Relaxed structures: P-4m2 Si3Ge(112) [diamond structure (110)] on I41/amd HfSiO4(101)

2 cells of Si3Ge(112) on 3 of HfSiO4(101), with [1-10] along [1-1-1]; the film is strained by +3.6% and −0.9% in the plane and −0.5% along its normal. The learned potential PET-MAD placed the film on the substrate, for up to three pairs of terminations. DFT then relaxed up to 6 Å on each side of the interface, with the rest of the substrate held and the rest of the film rigid, and the same atoms of each slab alone.

The strained slab of P-4m2 Si3Ge(112) [diamond structure (110)] alone (Ge24H8Si72), relaxed in r2SCAN+rVV10:
104
Lattice="5.5123 0 0 -0.6751 15.8135 0 0 0 36" pbc="T T F"
Ge 0.271 3.681 6.652
Ge -0.067 11.588 6.652
Si 0.286 7.702 6.952
Si -0.052 15.608 6.952
Si 1.587 1.818 7.529
Si 1.337 5.663 7.486
Si 1.249 9.725 7.529
Si 0.999 13.569 7.486
Si 3.42 1.893 8.928
Si 4.709 3.881 8.882
Ge 3.2 5.779 8.919
Si 4.428 7.838 8.851
Si 3.082 9.8 8.927
Si 4.371 11.788 8.882
Ge 2.863 13.686 8.919
Si 4.09 15.744 8.851
Si 1.941 1.906 10.815
Si 0.502 3.84 10.846
Ge 0.316 7.773 10.818
Si 1.604 9.812 10.815
Si 0.164 11.746 10.845
Ge -0.021 15.68 10.818
Si 1.777 5.818 10.874
Si 1.439 13.724 10.874
Ge 3.362 1.858 12.774
Si 4.624 3.897 12.766
Si 3.167 5.812 12.777
Si 4.458 7.78 12.787
Ge 3.024 9.765 12.774
Si 4.286 11.804 12.766
Si 2.83 13.718 12.777
Si 4.121 15.687 12.787
Si 1.956 1.841 14.715
Ge 0.521 3.825 14.702
Si 1.783 5.865 14.694
Si 0.327 7.779 14.705
Si 1.618 9.748 14.715
Ge 0.184 11.732 14.702
Si 1.446 13.772 14.694
Si -0.01 15.686 14.705
Si 3.337 1.84 16.634
Si 4.628 3.808 16.644
Ge 3.194 5.793 16.631
Si 4.456 7.832 16.623
Si 2.999 9.746 16.634
Si 4.29 11.715 16.644
Ge 2.856 13.7 16.631
Si 4.118 15.739 16.623
Si 1.953 1.893 18.551
Si 0.497 3.807 18.562
Si 1.788 5.776 18.572
Ge 0.353 7.76 18.559
Si 1.615 9.8 18.551
Si 0.159 11.714 18.562
Si 1.45 13.682 18.572
Ge 0.016 15.667 18.559
Ge 3.363 1.821 20.488
Si 4.625 3.86 20.479
Si 3.169 5.775 20.49
Si 4.46 7.743 20.5
Ge 3.026 9.728 20.488
Si 4.288 11.767 20.479
Si 2.831 13.681 20.49
Si 4.122 15.65 20.5
Si 1.957 1.804 22.429
Ge 0.523 3.788 22.416
Si 1.785 5.828 22.408
Si 0.329 7.742 22.419
Si 1.62 9.711 22.429
Ge 0.185 11.695 22.416
Si 1.447 13.735 22.408
Si -0.009 15.649 22.419
Si 3.346 1.806 24.337
Ge 3.186 5.768 24.347
Si 4.459 7.795 24.327
Si 3.008 9.713 24.337
Ge 2.848 13.675 24.347
Si 4.121 15.702 24.327
Si 4.623 3.787 24.356
Si 4.286 11.694 24.356
Si 1.959 1.861 26.248
Si 1.621 9.767 26.248
Si 0.513 3.778 26.252
Si 1.771 5.766 26.282
Ge 0.341 7.744 26.278
Si 0.176 11.685 26.252
Si 1.434 13.672 26.282
Ge 0.003 15.651 26.278
Si 4.633 3.839 28.145
Si 3.199 5.733 28.15
Si 4.296 11.746 28.145
Si 2.861 13.64 28.15
Ge 3.375 1.813 28.165
Si 4.412 7.747 28.183
Ge 3.038 9.72 28.165
Si 4.074 15.653 28.183
H 2.486 1.774 29.421
H -0.03 3.903 29.374
H 2.366 5.64 29.389
H -0.246 7.801 29.407
H 2.149 9.681 29.421
H -0.367 11.81 29.374
H 2.028 13.547 29.389
H -0.583 15.707 29.407
